Relaxed structures: I4/mcm Ni2B(101) on Fm-3m Au(111)

3 cells of Ni2B(101) on 7 of Au(111), with [010] along [1-21]; the film is strained by +4.9% and +2.3% in the plane and −2.9% along its normal. The learned potential PET-MAD placed the film on the substrate, for up to three pairs of terminations. DFT then relaxed up to 6 Å on each side of the interface, with the rest of the substrate held and the rest of the film rigid, and the same atoms of each slab alone.

The strained slab of I4/mcm Ni2B(101) alone (21 B and 42 Ni atoms), relaxed in r2SCAN+rVV10:
63
Lattice="0 5.0357 0 -10.1757 -2.5178 0 0 0 23.04" pbc="T T F"
Ni -10.147 -1.341 6.714
Ni -6.755 1.176 6.714
Ni -3.363 3.694 6.714
B -4.831 0.274 6.983
B -8.222 2.793 6.983
B -1.439 2.792 6.983
Ni -6.166 -1.293 7.129
Ni -9.557 1.227 7.128
Ni -2.773 1.226 7.128
Ni -8.227 -0.53 8.114
Ni -4.835 1.987 8.114
Ni -1.443 4.505 8.113
B -9.63 -2.21 8.408
B -6.239 0.307 8.409
B -2.847 2.825 8.408
Ni -4.225 -0.537 8.724
Ni -7.617 1.981 8.724
Ni -0.833 1.981 8.724
Ni -6.274 -1.363 9.711
Ni -9.666 1.155 9.711
Ni -2.882 1.155 9.711
B -7.674 0.278 9.97
B -0.891 0.279 9.97
B -4.282 2.796 9.97
Ni -9.069 -1.361 10.224
Ni -5.677 1.157 10.224
Ni -2.285 3.675 10.224
Ni -4.342 -0.55 11.252
Ni -7.734 1.967 11.252
Ni -0.95 1.967 11.252
B -9.127 0.314 11.519
B -2.343 0.314 11.519
B -5.735 2.832 11.519
Ni -7.133 -0.55 11.788
Ni -3.741 1.967 11.788
Ni -0.349 4.485 11.788
Ni -9.189 -1.36 12.812
Ni -5.797 1.158 12.812
Ni -2.405 3.676 12.812
B -3.802 0.276 13.075
B -7.194 2.793 13.075
B -0.41 2.793 13.075
Ni -8.589 1.147 13.319
Ni -1.805 1.147 13.319
Ni -5.197 3.665 13.319
Ni -7.239 -0.535 14.299
Ni -3.847 1.982 14.299
Ni -0.455 4.5 14.299
B -5.252 0.31 14.634
B -8.644 2.828 14.634
B -1.86 2.828 14.634
Ni -10.037 -0.526 14.933
Ni -3.253 -0.526 14.933
Ni -6.645 1.992 14.933
Ni -5.317 -1.277 15.919
Ni -8.709 1.24 15.919
Ni -1.925 1.24 15.919
B -10.063 -2.241 16.066
B -6.671 0.276 16.066
B -3.279 2.794 16.066
Ni -8.128 -1.32 16.317
Ni -4.736 1.198 16.317
Ni -1.344 3.716 16.317
